Relaxed point defects in LuHf2Ta4N8 (P2/m)

Each is one defect in a periodic cell, named by the atoms that it adds and removes. Nearby atoms may have rearranged, and its site needn't be the most stable one. Unless it was free, the lattice is the bulk crystal's, which may come from another functional.

One interstitial He atom (HeHf12Lu6N48Ta24), relaxed in r2SCAN with the lattice free:
91
Lattice="-10.6157 0 -0.0036 5.3079 -9.3036 0.0018 5.2457 0 10.8126" pbc="T T T"
Lu 0 -9.302 0.007
Lu 5.275 -9.302 0.005
Lu -5.325 -6.202 0.004
Lu -0.017 -6.203 0.005
Lu -5.308 -3.103 0.005
Lu -0.033 -3.103 0.003
He -7.978 -1.551 0.003
N -0.891 -7.755 1.494
N 4.414 -7.752 1.496
N -0.894 -4.653 1.494
N -6.199 -4.65 1.492
N -6.177 -1.551 1.509
N -0.894 -1.551 1.495
N -3.653 -9.299 1.616
N 1.665 -9.303 1.611
N -3.647 -6.203 1.608
N 1.661 -6.202 1.61
N -3.643 -3.102 1.609
N 1.655 -3.106 1.618
Ta -1.846 -6.203 2.7
Ta 3.462 -6.202 2.702
Ta -7.151 -3.102 2.703
Ta -1.846 -3.102 2.703
Ta -7.151 0 2.703
Ta -1.846 0.001 2.703
Ta -4.453 -7.752 2.758
Ta 0.856 -7.752 2.76
Ta -4.451 -4.653 2.759
Ta 0.855 -4.653 2.76
Ta -4.448 -1.551 2.763
Ta 0.856 -1.551 2.76
N -0.933 -7.752 4.111
N 4.375 -7.752 4.113
N -3.576 -6.202 4.15
N -0.933 -4.653 4.112
N 4.375 -4.652 4.113
N -6.24 -1.551 4.114
N -0.932 -1.551 4.112
N 1.734 -9.302 4.152
N 1.732 -6.203 4.152
N -3.574 -3.103 4.151
N 1.732 -3.101 4.155
N 1.732 0 4.155
Hf -2.701 -7.753 5.408
Hf 2.607 -7.752 5.412
Hf -0.048 -6.203 5.412
Hf 5.26 -6.202 5.414
Hf -2.701 -4.652 5.41
Hf 2.607 -4.652 5.41
Hf -5.356 -3.101 5.409
Hf -0.048 -3.102 5.411
Hf -2.701 -1.551 5.409
Hf 2.606 -1.551 5.414
Hf -5.356 0 5.409
Hf -0.048 0.001 5.411
N -1.829 -9.302 6.669
N 0.838 -7.753 6.71
N 6.146 -7.752 6.711
N -1.828 -6.203 6.67
N 3.48 -6.202 6.672
N -4.47 -4.652 6.708
N 0.838 -4.653 6.709
N -1.828 -3.101 6.667
N 3.479 -3.103 6.671
N -4.471 -1.551 6.704
N 0.836 -1.551 6.709
N -1.828 0 6.667
Ta -0.952 -7.752 8.061
Ta 4.357 -7.751 8.063
Ta 1.75 -6.203 8.121
Ta 7.058 -6.202 8.123
Ta -0.95 -4.653 8.061
Ta 4.356 -4.653 8.063
Ta -3.56 -3.102 8.115
Ta 1.75 -3.102 8.119
Ta -0.951 -1.551 8.062
Ta 4.353 -1.551 8.059
Ta -3.56 0.001 8.115
Ta 1.75 0.001 8.119
N 3.558 -9.298 9.205
N -1.757 -6.202 9.212
N 3.551 -6.202 9.213
N -1.75 -3.107 9.203
N 3.547 -3.102 9.212
N 3.547 0.001 9.212
N 0.795 -7.755 9.327
N 6.106 -7.752 9.329
N 0.798 -4.653 9.327
N 6.103 -4.65 9.329
N -4.533 -1.551 9.31
N 0.799 -1.551 9.327
